Relaxed structures: P63/mmc Zr(0001) on P-3m1 HfS2(0001)

4 cells of Zr(0001) on 3 of HfS2(0001), with [2-1-10] along [1-100]; the film is strained by −2.9% and −2.9% in the plane and +2.0% along its normal. The learned potential PET-MAD placed the film on the substrate, for up to three pairs of terminations. DFT then relaxed up to 6 Å on each side of the interface, with the rest of the substrate held and the rest of the film rigid, and the same atoms of each slab alone.

The interface (Hf12S24Zr20), relaxed in r2SCAN+rVV10:
56
Lattice="0 6.287 0 -5.4447 -3.1435 0 0 0 46.08" pbc="T T F"
S -1.817 1.04 6.562
S -3.631 4.183 6.562
S -0.002 4.183 6.562
Hf -3.635 -0.014 7.998
Hf -1.82 3.13 7.998
Hf -0.005 6.273 7.998
S -3.633 2.088 9.433
S -0.003 2.088 9.433
S -1.818 5.232 9.433
S -3.63 -2.096 12.444
S -1.815 1.048 12.444
S 0 4.191 12.444
Hf -3.63 0 13.88
Hf 0 0 13.88
Hf -1.815 3.143 13.88
S -1.815 -1.048 15.316
S -3.63 2.096 15.316
S 0 2.096 15.316
S -3.63 -2.096 18.329
S -1.815 1.048 18.329
S 0 4.191 18.329
Hf -3.63 0 19.765
Hf 0 0 19.765
Hf -1.815 3.143 19.765
S -1.815 -1.048 21.201
S -3.63 2.096 21.201
S 0 2.096 21.201
S -1.839 1.134 24.165
S -0.053 4.135 24.161
S -3.578 4.158 24.172
Hf -0.041 -0.022 25.436
Hf -3.619 -0.001 25.494
Hf -1.794 3.168 25.792
S -5.322 -1.181 26.971
S -1.865 -0.913 27.149
S -3.754 2.125 27.133
Zr -2.892 0.628 29.115
Zr -2.82 3.772 29.092
Zr -0.112 5.422 29.113
Zr -0.229 2.369 29.405
Zr -3.77 2.181 31.74
Zr -3.765 -0.959 31.788
Zr -1.085 0.631 31.815
Zr -1.088 3.868 31.855
Zr -2.895 0.698 34.453
Zr -0.172 2.27 34.453
Zr -2.895 3.841 34.453
Zr -0.172 5.413 34.453
Zr -3.807 -0.883 37.097
Zr -1.085 0.689 37.097
Zr -3.807 2.26 37.097
Zr -1.085 3.832 37.097
Zr -2.921 0.681 39.561
Zr -0.199 2.253 39.561
Zr -2.921 3.825 39.561
Zr -0.199 5.396 39.561

The strained slab of P63/mmc Zr(0001) alone (Zr20), relaxed in r2SCAN+rVV10:
20
Lattice="0 6.287 0 -5.4447 -3.1435 0 0 0 24" pbc="T T F"
Zr -2.918 0.675 6.876
Zr -0.208 2.231 6.875
Zr -2.927 3.797 6.88
Zr -0.2 5.383 6.887
Zr -3.821 -0.91 9.332
Zr -1.101 0.659 9.348
Zr -1.102 3.803 9.344
Zr -3.825 2.228 9.352
Zr -2.906 0.666 12.008
Zr -0.184 2.237 12.008
Zr -2.906 3.809 12.008
Zr -0.184 5.381 12.008
Zr -3.818 -0.915 14.652
Zr -1.096 0.656 14.652
Zr -3.818 2.228 14.652
Zr -1.096 3.8 14.652
Zr -2.933 0.649 17.116
Zr -0.21 2.22 17.116
Zr -2.933 3.792 17.116
Zr -0.21 5.364 17.116
